Relaxed crystal structures

MnTi2O4 (I41/a), relaxed in r2SCAN+U:
{"group": "I4_1/a", "origin": 2, "cell": {"a": 6.106, "c": 8.739}, "sites": [["Mn", "4a", 0, 0.25, 0.125], ["Ti", "8d", 0, 0, 0.5], ["O", "16f", 0.0119, 0.526, 0.2596]]}
